Relaxed structures from a DFT study of these cases:
- a Ga vacancy near the interface of amorphous Al2O3 on amorphous InGa3Zn2O8
- a Ga vacancy with added 2 H near the interface of amorphous Al2O3 on amorphous InGa3Zn2O8

They can include metastable forms and reference structures, such as a clean host or a free molecule. Learned potentials proposed many of the starting structures, and made any amorphous part.

A periodic cell (Al52Ga29H2In10O158Zn20, charge +3, net moment 2 μB), relaxed in r2SCAN:
271
Lattice="11 0 0 0 11 0 0 0 25.3497" pbc="T T T"
Ga 8.382 3.825 0.193
O 7.862 9.366 0.201
O 0.254 9.906 0.213
In 2.53 3.915 0.361
Zn 7.525 0.318 0.635
Zn 3.615 0.723 0.614
Ga 5.567 5.134 0.896
O 5.916 7.136 0.856
Ga 9.579 9.064 0.889
Ga 3.19 7.284 1.037
O 3.719 5.492 1.103
O 5.809 3.155 1.182
O 8.902 5.381 1.192
In 10.891 6.148 1.178
O 1.387 7.73 1.209
O 3.014 2.337 1.639
O 9.03 2.727 1.567
Zn 10.988 2.879 1.636
O 3.271 10.127 1.635
O 0.403 0.977 1.688
Zn 1.411 9.828 1.817
O 8.984 10.518 2.096
O 6.316 0.38 2.16
O 0.756 4.5 2.336
O 9.834 7.757 2.326
Ga 6.037 2.106 2.632
Ga 5.689 7.271 2.744
O 3.94 7.821 2.705
O 6.014 5.424 2.772
Zn 8.332 6.367 2.829
Ga 10.293 0.383 3.044
Zn 8.757 3.576 3.213
O 7.245 7.928 3.346
Ga 3.798 9.935 3.346
Ga 2.828 2.079 3.411
In 7.307 9.976 3.392
O 0.367 9.846 3.53
O 4.651 2.593 3.892
Zn 4.791 4.639 3.945
O 1.077 6.764 3.944
Ga 10.784 8.069 3.901
O 7.237 2.469 4.028
O 2.833 0.41 4.062
Ga 1.25 4.87 4.082
O 9.971 1.793 4.212
O 8.842 5.123 4.269
O 5.389 9.978 4.3
Zn 2.951 7.14 4.406
O 1.698 2.939 4.546
O 3.12 5.142 4.747
O 2.925 9.031 4.935
O 8.58 10.62 4.936
Zn 1.546 10.427 5.047
Ga 8.303 1.441 5.201
O 4.895 7.299 5.295
Ga 5.544 2.466 5.564
O 10.091 7.983 5.588
Zn 10.824 2.789 5.714
Ga 4.658 9.05 5.719
O 5.957 4.308 5.751
O 0.512 4.671 5.841
In 7.989 4.749 6.129
O 6.634 1.113 6.197
O 8.861 2.748 6.475
In 2.466 3.792 6.465
Zn 4.915 5.886 6.466
Zn 10.69 6.305 6.524
In 9.121 9.522 6.645
O 0.488 10.3 6.604
O 4.105 2.414 6.775
O 7.122 9.128 7.285
O 4.555 10.031 7.258
O 0.995 2.379 7.386
O 1.307 7.029 7.443
O 9.089 5.796 7.465
Ga 6.282 10.755 7.463
Ga 0.821 8.748 7.639
Zn 1.529 0.502 7.766
O 3.653 5.02 7.79
H 4.008 7.891 7.808
O 6.023 6.192 8.046
O 8.822 0.178 8.085
In 8.05 2.136 8.436
O 10.097 8.721 8.397
Ga 4.455 1.869 8.497
O 7.078 3.937 8.691
Zn 2.572 6.356 8.715
O 6.114 1.11 8.76
Ga 5.384 4.631 8.774
O 3.983 7.837 8.772
O 1.864 9.642 8.82
In 6.363 7.992 8.938
O 3.188 0.685 8.961
Ga 0.278 2.792 9.078
Zn 8.689 5.165 9.232
Ga 3.768 9.757 9.184
O 9.575 3.296 9.506
O 0.147 0.963 9.675
O 4.481 3.277 9.73
O 1.535 3.995 9.709
O 5.587 9.711 9.83
Ga 9.565 10.948 9.779
Ga 9.561 7.893 9.914
O 7.878 7.172 10.082
H 1.093 7.489 10.181
Zn 1.721 0.078 10.358
O 10.189 6.264 10.535
O 8.213 1.032 10.559
O 1.867 7.066 10.581
Zn 6.359 0.281 10.682
Ga 2.944 3.268 10.775
O 5.179 6.139 10.822
O 9.889 9.493 10.933
O 3.017 9.823 11.11
O 2.332 1.669 11.441
In 0.853 5.233 11.395
In 9.153 2.568 11.695
O 5.734 6.092 11.893
Zn 8.591 6.331 11.947
O 5.262 1.097 12.047
O 2.923 4.573 12.02
Ga 2.359 8.361 12.033
O 10.988 3.426 12.147
O 8.244 4.492 12.112
Zn 3.624 0.237 12.431
O 10.241 0.902 12.806
Ga 0.99 1.549 12.776
Ga 10.02 9.326 12.823
O 3.656 7.577 12.905
O 8.599 7.992 12.935
O 0.689 8.383 13.014
Ga 6.117 1.95 13.397
O 0.378 5.698 13.376
O 1.956 10.997 13.4
Zn 4.125 4.475 13.459
O 7.976 2.159 13.564
O 5.946 3.789 13.571
Al 7.831 4.106 13.803
O 6.718 10.266 13.845
Al 0.139 4.053 13.989
O 1.325 2.724 14.067
Ga 7.287 8.587 14.106
Al 0.655 7.118 14.344
O 9.685 10.031 14.492
Ga 9.434 0.961 14.633
O 9.484 3.939 14.623
Al 3.807 7.571 14.632
O 7.559 5.692 14.682
O 4.254 5.778 14.941
O 5.82 7.67 14.963
O 5.512 1.492 15.116
O 3.403 9.329 15.08
Al 2.056 10.514 15.082
O 2.147 6.862 15.186
Al 6.48 0.022 15.397
O 3.294 3.516 15.485
Al 5.934 5.829 15.518
O 10.306 7.342 15.459
Al 1.608 2.568 15.813
O 0.86 4.345 15.802
Al 2.591 5.195 15.798
Al 8.72 6.535 15.832
O 10.547 1.895 15.921
O 8.139 8.326 15.907
O 8.1 0.446 15.961
O 2.388 0.978 16
Al 10.009 9.069 16.025
O 0.75 9.703 15.994
Al 4.786 2.819 16.135
Al 9.808 3.532 16.407
O 5.883 4.208 16.409
O 5.758 9.877 16.486
Al 4.104 9.42 16.696
Al 6.431 8.219 16.782
O 9.04 5.171 16.923
O 8.123 2.896 17.015
O 6.846 6.422 17.077
O 4.327 7.731 17.098
Al 7.357 4.448 17.376
Al 8.063 1.248 17.537
O 2.705 5.377 17.549
O 4.412 2.034 17.639
O 1.668 2.617 17.731
Al 1.263 9.675 17.722
O 2.998 10.245 17.655
Al 2.805 1.076 17.888
O 10.259 9.158 18
Al 3.035 7.033 18.128
O 10.422 3.489 18.175
O 1.538 7.999 18.156
O 6.61 0.64 18.312
Al 1.352 4.382 18.316
O 6.958 8.575 18.435
O 1.008 0.247 18.537
O 9.465 0.844 18.513
Al 0.034 1.831 18.506
O 0.253 5.749 18.533
Al 9.593 5.083 18.904
Al 7.383 6.882 18.928
Al 10.905 7.451 18.889
O 9.135 6.912 18.987
O 7.596 4.864 19.073
Al 5.233 1.617 19.187
Al 9.556 10.256 19.321
Al 6.482 10.107 19.367
O 3.51 0.987 19.641
O 4.854 9.385 19.678
O 3.564 6.844 19.775
O 2.027 4.273 20.036
O 6.056 2.978 20.096
O 6.073 6.507 20.074
O 0.606 1.919 20.211
O 8.062 10.078 20.211
Al 1.109 0.167 20.437
Al 6.248 4.761 20.509
O 5.827 0.521 20.607
O 9.886 4.74 20.629
O 0.319 7.518 20.611
O 2.242 9.763 20.569
Al 5.015 7.874 20.664
O 10.572 10.314 20.72
Al 3.905 10.532 20.653
Al 3.051 5.535 20.815
Al 1.432 3.052 21.208
Al 6.666 1.885 21.442
O 4.491 4.68 21.419
Al 0.155 5.849 21.485
Al 1.847 8.165 21.505
O 6.343 8.597 21.681
O 8.35 2.365 21.936
O 1.893 6.263 21.915
O 3.696 8.16 21.921
Al 7.715 9.583 21.883
O 7.29 4.909 22.007
Al 8.983 4.238 22.108
O 1.121 0.414 22.236
O 2.804 2.468 22.227
O 0.516 3.991 22.348
Al 10.739 10.188 22.542
O 4.03 10.934 22.466
Al 4.235 3.422 22.646
O 9.905 6.042 22.729
O 9.216 9.07 22.683
O 5.728 2.491 22.818
O 7.216 0.085 22.863
Al 2.593 0.835 23.006
O 0.911 8.831 23.004
Al 8.538 1.356 23.41
Al 6.675 5.755 23.44
Al 9.347 7.48 23.485
Al 4.263 7.901 23.537
Al 5.484 10.769 23.51
O 5.119 6.415 23.641
O 10.052 0.501 23.821
O 9.343 3.796 23.912
Al 0.105 3.998 24.02
O 7.695 7.1 23.988
O 5.426 9.13 24.207
O 4.134 3.501 24.413
O 2.166 0.576 24.66
Al 5.796 2.592 24.721
O 2.908 7.992 24.672
Al 1.084 8.396 24.747
O 7.617 1.933 24.827
O 6.717 4.531 24.79
O 5.218 0.862 24.876
O 0.585 2.628 25.044
O 0.984 5.191 24.974
O 10.317 7.691 24.963
Al 6.694 8.169 25.001
Al 0.444 0.775 25.145

A periodic cell (Al52Ga29H2In10O158Zn20, charge +3, net moment 2 μB), relaxed in r2SCAN:
271
Lattice="11 0 0 0 11 0 0 0 25.3497" pbc="T T T"
Ga 8.389 3.833 0.191
O 7.879 9.38 0.187
O 0.264 9.904 0.207
In 2.538 3.914 0.376
Zn 3.624 0.724 0.634
Zn 7.585 0.344 0.666
O 5.907 7.146 0.841
Ga 5.572 5.133 0.901
Ga 9.589 9.064 0.884
Ga 3.199 7.288 1.042
O 3.727 5.496 1.095
O 5.821 3.162 1.18
O 8.908 5.385 1.183
In 10.902 6.146 1.185
O 1.394 7.729 1.2
O 9.046 2.725 1.548
Zn 0.004 2.872 1.647
O 3.279 10.119 1.638
O 0.409 0.97 1.689
O 3.025 2.338 1.652
Zn 1.417 9.822 1.819
O 8.992 10.524 2.088
O 6.334 0.4 2.157
O 0.771 4.497 2.334
O 9.837 7.757 2.309
Ga 6.041 2.121 2.64
Ga 5.686 7.284 2.736
O 3.935 7.814 2.714
O 6.019 5.437 2.77
Zn 8.331 6.378 2.818
Ga 10.3 0.377 3.052
Zn 8.777 3.583 3.195
O 7.247 7.943 3.319
Ga 2.839 2.092 3.432
Ga 3.791 9.938 3.357
In 7.308 9.988 3.395
O 0.366 9.835 3.521
O 4.661 2.61 3.898
O 1.075 6.766 3.928
Ga 10.772 8.06 3.897
O 7.255 2.503 4.01
Zn 4.804 4.672 3.973
O 2.815 0.414 4.06
Ga 1.262 4.873 4.087
O 9.982 1.81 4.192
O 8.859 5.135 4.243
O 5.392 9.983 4.287
Zn 2.942 7.151 4.445
O 1.711 2.96 4.555
O 3.123 5.16 4.76
O 2.937 9.043 4.938
O 8.592 10.645 4.92
Zn 1.535 10.413 5.049
Ga 8.307 1.466 5.183
O 4.904 7.308 5.316
O 10.018 7.953 5.548
Ga 5.539 2.499 5.577
Zn 10.847 2.784 5.699
Ga 4.683 9.063 5.724
O 5.964 4.339 5.755
O 0.509 4.675 5.845
In 8.001 4.779 6.1
O 6.641 1.147 6.181
O 8.867 2.766 6.46
In 2.456 3.855 6.513
Zn 4.9 5.913 6.515
Zn 10.702 6.324 6.516
In 9.129 9.525 6.63
O 0.418 10.275 6.563
O 4.1 2.47 6.777
O 7.1 9.14 7.215
O 4.553 10.109 7.216
O 1.373 7.052 7.318
O 0.998 2.348 7.359
Ga 6.294 10.78 7.448
O 9.101 5.793 7.458
Ga 0.818 8.729 7.631
Zn 1.554 0.486 7.693
O 3.635 5.085 7.838
H 3.924 7.881 7.762
O 8.772 0.158 8.101
O 6.06 6.192 8.063
In 8.047 2.147 8.402
O 10.1 8.691 8.381
Ga 4.452 1.908 8.49
O 6.12 1.155 8.732
O 3.998 7.882 8.725
O 1.9 9.721 8.675
O 7.09 3.945 8.755
Ga 5.387 4.658 8.812
Zn 2.494 6.44 8.806
In 6.358 8.025 8.898
O 3.197 0.731 8.968
Ga 0.294 2.727 9.062
Ga 3.775 9.797 9.121
Zn 8.755 5.094 9.207
O 9.589 3.233 9.483
O 0.115 0.928 9.689
O 4.487 3.291 9.746
O 1.526 3.937 9.684
O 5.582 9.759 9.768
Ga 9.533 10.92 9.788
Ga 9.607 7.854 9.91
O 7.834 7.379 10.16
Zn 1.698 0.052 10.313
O 10.005 6.146 10.507
O 1.761 6.99 10.509
Zn 6.342 0.317 10.608
O 8.206 1.014 10.599
Ga 2.922 3.249 10.761
O 5.119 6.135 10.836
O 9.902 9.473 10.932
O 2.97 9.777 11.027
In 0.824 5.301 11.306
O 2.339 1.631 11.428
In 9.19 2.567 11.653
Ga 2.292 8.203 11.8
O 5.66 6.047 11.91
Zn 8.383 6.354 11.861
O 2.917 4.52 12.03
O 5.281 0.991 12.086
O 10.991 3.476 12.11
O 8.177 4.455 12.102
Zn 3.603 0.125 12.361
O 10.27 0.959 12.828
Ga 1.035 1.528 12.777
O 3.611 7.665 12.848
Ga 10.004 9.259 12.805
O 8.494 8.02 12.962
O 0.668 8.38 12.979
O 0.429 5.707 13.35
O 1.978 0.003 13.423
Ga 6.288 1.439 13.509
Zn 3.971 4.343 13.533
O 8.02 2.115 13.643
O 5.948 3.63 13.66
Al 7.914 4.06 13.79
Al 0.168 4.064 13.901
O 1.345 2.74 14.055
O 6.702 10.47 14.076
Ga 7.272 8.723 14.157
Al 0.668 7.139 14.294
Al 3.765 7.587 14.549
O 9.634 10.029 14.457
Ga 9.475 0.967 14.641
H 5.927 3.623 14.639
O 9.533 3.961 14.595
O 7.532 5.642 14.667
O 4.253 5.789 14.878
O 5.814 7.722 14.951
O 3.395 9.311 15.113
Al 2.071 10.52 15.093
O 2.14 6.871 15.182
O 5.567 1.511 15.274
O 10.305 7.379 15.402
O 3.291 3.535 15.47
Al 5.912 5.893 15.49
Al 8.742 6.544 15.742
Al 6.521 0.087 15.756
Al 1.54 2.546 15.816
O 0.842 4.342 15.818
Al 2.553 5.213 15.803
O 10.593 1.922 15.927
O 8.119 8.322 15.92
O 2.401 0.995 16.017
Al 9.994 9.095 16.006
O 0.724 9.745 15.993
O 8.22 0.422 16.089
Al 4.713 2.8 16.22
O 5.875 4.183 16.316
Al 9.875 3.596 16.386
O 5.724 9.828 16.596
Al 4.068 9.367 16.731
Al 6.399 8.177 16.826
O 9.056 5.22 16.882
O 8.151 2.94 16.974
O 6.793 6.387 17.07
O 4.341 7.694 17.144
Al 7.368 4.493 17.317
Al 8.127 1.33 17.604
O 2.709 5.369 17.551
O 4.362 2.063 17.722
O 1.658 2.624 17.748
Al 1.233 9.679 17.725
O 2.974 10.238 17.662
Al 2.773 1.062 17.923
O 10.264 9.176 18.011
Al 3.027 7.021 18.149
O 1.534 7.999 18.147
O 6.61 0.66 18.234
O 10.418 3.509 18.179
Al 1.36 4.387 18.333
O 1.005 0.261 18.549
Al 0.048 1.863 18.543
O 0.261 5.753 18.534
O 6.968 8.54 18.461
O 9.486 0.901 18.599
Al 9.598 5.087 18.913
Al 10.907 7.451 18.901
O 7.603 4.862 19.039
Al 7.395 6.859 18.957
O 9.143 6.907 19.011
Al 5.221 1.611 19.226
Al 9.575 10.276 19.335
Al 6.485 10.096 19.357
O 3.498 0.955 19.678
O 4.852 9.378 19.666
O 3.561 6.839 19.792
O 2.033 4.28 20.05
O 6.074 2.965 20.105
O 6.07 6.484 20.08
O 0.625 1.929 20.237
O 8.071 10.091 20.191
Al 1.121 0.171 20.454
Al 6.247 4.743 20.519
O 5.869 0.512 20.569
O 9.895 4.732 20.633
O 0.328 7.506 20.619
O 2.224 9.74 20.563
Al 5.028 7.866 20.662
O 10.58 10.323 20.737
Al 3.882 10.482 20.664
Al 3.059 5.534 20.837
Al 1.451 3.06 21.231
O 4.496 4.663 21.416
Al 6.691 1.86 21.457
Al 0.164 5.842 21.502
Al 1.847 8.158 21.516
O 6.367 8.601 21.644
O 8.368 2.369 21.933
O 1.905 6.269 21.935
O 3.708 8.186 21.916
Al 7.729 9.594 21.869
O 7.296 4.907 22.005
Al 8.989 4.241 22.114
O 1.145 0.406 22.247
O 2.816 2.47 22.242
O 0.533 4.008 22.358
O 4.05 10.937 22.455
Al 10.75 10.19 22.557
Al 4.25 3.42 22.659
O 9.896 6.041 22.726
O 9.22 9.076 22.679
O 7.22 0.107 22.834
O 5.738 2.484 22.817
Al 2.615 0.835 23.018
O 0.917 8.827 23.006
Al 8.559 1.372 23.414
Al 6.679 5.76 23.438
Al 9.348 7.484 23.485
Al 4.271 7.904 23.535
Al 5.495 10.778 23.515
O 5.116 6.411 23.596
O 10.066 0.505 23.821
O 9.356 3.783 23.909
Al 0.117 3.992 24.032
O 7.694 7.108 23.983
O 5.446 9.131 24.187
O 4.146 3.504 24.42
O 2.183 0.571 24.668
Al 5.802 2.59 24.728
O 2.92 7.996 24.67
O 7.621 1.933 24.824
O 6.725 4.538 24.786
Al 1.093 8.391 24.75
O 5.21 0.868 24.872
O 0.604 2.624 25.045
O 0.991 5.191 24.978
O 10.324 7.689 24.956
Al 6.708 8.184 25.005
Al 0.462 0.772 25.154

A periodic cell (Al52Ga29H2In10O158Zn20, charge +2, net moment 1 μB), relaxed in r2SCAN:
271
Lattice="11 0 0 0 11 0 0 0 25.3497" pbc="T T T"
Ga 8.391 3.836 0.173
O 7.862 9.359 0.255
O 0.327 9.886 0.275
In 2.568 3.893 0.414
Zn 7.508 0.321 0.641
Zn 3.655 0.638 0.675
O 5.654 7.17 0.761
Ga 9.616 9.082 0.889
Ga 5.591 5.22 0.992
Ga 3.491 7.317 1.028
O 8.972 5.397 1.102
O 5.837 3.186 1.221
O 3.729 5.442 1.191
In 10.988 6.172 1.172
O 1.549 7.691 1.207
O 9.063 2.722 1.514
Zn 0.004 2.86 1.609
O 0.449 0.98 1.739
O 3.051 2.274 1.671
O 3.352 10.055 1.734
Zn 1.498 9.653 1.881
O 9.034 10.525 2.112
O 6.307 0.361 2.188
O 0.781 4.477 2.289
O 9.882 7.768 2.287
Ga 6.057 2.101 2.645
Zn 8.316 6.34 2.669
O 3.987 7.771 2.84
O 6.035 5.471 2.865
Ga 10.354 0.355 3.084
Zn 8.81 3.519 3.179
O 7.328 7.896 3.222
Ga 2.835 1.967 3.438
In 7.333 9.943 3.357
Ga 5.667 7.239 3.468
Ga 3.908 9.799 3.457
O 0.421 9.811 3.588
O 4.66 2.543 3.906
Zn 4.735 4.564 3.903
Ga 10.702 8.074 3.918
O 7.306 2.462 3.976
Ga 1.215 4.843 4.029
O 0.965 6.752 3.959
O 2.951 0.308 4.137
O 8.901 5.129 4.146
O 9.97 1.774 4.237
Zn 2.836 7.115 4.368
O 5.497 9.661 4.365
O 1.697 2.89 4.529
O 3.059 5.163 4.617
O 8.589 10.603 4.922
O 3.051 8.869 5.125
Zn 1.681 10.278 5.098
Ga 8.279 1.425 5.211
O 5.215 7.119 5.311
Ga 5.474 2.402 5.607
O 9.992 7.989 5.605
Zn 10.805 2.772 5.711
O 5.988 4.213 5.731
O 0.436 4.669 5.761
In 8.003 4.716 5.943
Ga 4.804 8.862 6.011
O 6.648 1.132 6.193
In 2.403 3.839 6.411
O 8.827 2.753 6.507
Zn 10.605 6.277 6.48
Zn 5.022 5.716 6.602
In 8.877 9.416 6.611
O 0.585 10.364 6.635
O 4.002 2.436 6.737
O 4.557 10.472 7.013
O 6.865 9.04 7.122
O 0.957 2.454 7.368
O 8.971 5.753 7.399
O 3.476 5.094 7.611
O 1.006 7.108 7.566
Ga 6.332 10.822 7.584
Zn 1.554 0.63 7.674
Ga 0.715 8.871 7.716
Zn 2.808 6.8 7.935
O 4.223 8.08 7.863
O 8.474 0.103 8.044
O 6.06 5.947 8.222
Ga 4.351 1.941 8.453
In 8.009 2.19 8.472
O 9.977 8.995 8.467
Ga 3.818 9.821 8.657
O 6.045 1.315 8.765
O 3.08 0.706 8.902
In 6.188 7.911 8.884
O 1.989 9.378 8.927
Ga 0.318 2.661 9.116
Zn 8.799 5.07 9.185
O 7.226 3.871 9.45
Ga 5.609 4.67 9.421
O 0.149 0.774 9.504
O 9.644 3.198 9.495
O 5.537 9.87 9.537
O 4.342 3.317 9.731
Ga 9.503 10.854 9.674
O 1.476 3.91 9.822
Ga 9.527 7.981 9.939
H 1.548 7.443 10.028
O 7.772 7.559 10.177
O 10.025 6.254 10.322
Zn 1.737 10.839 10.336
O 8.2 0.968 10.516
Zn 6.235 0.378 10.656
O 4.999 7.076 10.714
Ga 2.86 3.156 10.806
O 1.887 6.939 10.784
O 5.102 5.786 10.993
O 9.988 9.505 10.997
In 0.594 5.253 11.271
O 2.974 9.73 11.35
O 2.166 1.564 11.389
In 9.014 2.592 11.668
Zn 8.286 6.463 11.792
O 5.104 1.208 12.021
O 10.894 3.425 12.137
O 8.31 4.648 12.11
Ga 2.406 8.203 12.129
O 2.92 4.231 12.32
Zn 3.524 0.215 12.473
Ga 0.887 1.542 12.781
O 10.114 1.009 12.905
Ga 10.059 9.236 12.867
Zn 4.382 5.398 13.035
O 8.605 7.976 12.973
H 2.508 3.699 13.058
O 3.619 7.288 13.105
O 0.724 8.336 13.132
Ga 5.887 2.272 13.29
O 0.436 5.66 13.341
O 7.736 2.348 13.377
O 1.819 0.054 13.473
O 5.867 4.124 13.478
Al 7.812 4.198 13.747
O 6.71 10.252 13.758
O 1.381 2.79 14.003
Al 0.078 4.043 13.957
Ga 7.281 8.596 14.1
Al 0.646 7.042 14.39
O 9.752 9.992 14.529
O 9.444 3.878 14.614
Ga 9.536 0.891 14.712
O 7.581 5.72 14.716
Al 3.772 7.546 14.881
O 5.461 1.592 15.012
O 5.841 7.667 14.98
O 4.245 5.765 15.09
O 3.375 9.357 15.052
Al 2.002 10.516 15.11
Al 6.451 0.11 15.244
O 2.096 6.821 15.302
Al 5.95 5.791 15.538
O 10.303 7.298 15.503
O 3.213 3.482 15.627
Al 1.589 2.558 15.818
O 0.765 4.308 15.814
Al 2.601 5.149 15.838
O 8.07 0.516 15.874
O 10.625 1.883 15.931
Al 8.7 6.541 15.879
O 8.166 8.356 15.918
O 2.372 0.969 16.026
Al 4.75 2.833 16.146
Al 10.042 9.024 16.067
O 0.755 9.687 16.066
Al 9.866 3.556 16.403
O 5.917 4.171 16.423
O 5.774 9.935 16.391
Al 6.484 8.276 16.736
Al 4.118 9.504 16.665
O 9.042 5.16 16.938
O 8.182 2.872 17.035
O 4.21 7.772 16.983
O 6.849 6.448 17.08
Al 7.388 4.393 17.388
Al 8.06 1.222 17.515
O 4.441 2 17.643
O 2.669 5.369 17.588
O 3.015 10.26 17.682
O 1.657 2.604 17.77
Al 1.288 9.679 17.78
Al 2.812 1.093 17.912
O 10.249 9.141 18.04
Al 3.001 7.037 18.117
O 10.436 3.493 18.203
O 1.523 8.005 18.215
O 6.629 0.616 18.32
Al 1.325 4.373 18.351
O 6.924 8.589 18.417
O 9.475 0.821 18.483
Al 0.04 1.83 18.53
O 1.005 0.242 18.583
O 0.238 5.757 18.567
Al 9.58 5.085 18.926
Al 7.359 6.884 18.908
Al 10.883 7.456 18.927
O 9.11 6.913 18.993
O 7.597 4.849 19.076
Al 5.255 1.601 19.201
Al 9.568 10.258 19.343
Al 6.486 10.1 19.4
O 3.525 0.993 19.663
O 3.585 6.838 19.749
O 4.843 9.389 19.668
O 6.086 2.958 20.107
O 2.023 4.268 20.053
O 6.076 6.496 20.072
O 0.591 1.923 20.246
O 8.077 10.064 20.22
Al 1.097 0.178 20.48
Al 6.255 4.75 20.521
O 5.847 0.507 20.619
O 9.884 4.748 20.65
Al 5.019 7.87 20.649
O 2.225 9.774 20.579
O 0.29 7.53 20.651
Al 3.897 10.521 20.667
Al 3.063 5.533 20.8
O 10.56 10.331 20.764
Al 1.442 3.054 21.229
O 4.488 4.64 21.383
Al 6.687 1.869 21.464
Al 0.153 5.852 21.518
Al 1.844 8.174 21.52
O 6.358 8.609 21.637
O 8.371 2.356 21.945
O 1.907 6.277 21.898
O 3.698 8.2 21.891
Al 7.731 9.579 21.899
O 7.3 4.9 22.024
Al 8.99 4.231 22.123
O 1.127 0.417 22.278
O 2.805 2.466 22.25
O 0.531 4.008 22.357
O 4.043 10.948 22.474
Al 10.748 10.178 22.589
Al 4.245 3.42 22.654
O 9.221 9.057 22.718
O 5.736 2.484 22.832
O 9.893 6.035 22.761
O 7.238 0.097 22.864
Al 2.608 0.836 23.04
O 0.945 8.836 23.033
Al 8.572 1.372 23.438
Al 6.68 5.764 23.453
O 5.11 6.395 23.457
Al 9.347 7.471 23.538
Al 4.31 7.911 23.49
Al 5.503 10.799 23.515
O 10.064 0.473 23.876
O 9.373 3.741 23.905
Al 0.139 3.959 24.035
O 7.685 7.108 24.052
O 5.472 9.145 24.164
O 4.139 3.488 24.421
O 2.217 0.53 24.697
O 2.996 8.001 24.662
O 7.612 1.941 24.835
Al 5.791 2.616 24.755
O 6.715 4.562 24.822
Al 1.181 8.382 24.773
O 5.242 0.862 24.908
O 0.634 2.584 25.04
O 1.019 5.154 24.971
O 10.376 7.702 24.973
Al 6.662 8.179 25.067
Al 0.503 0.735 25.206
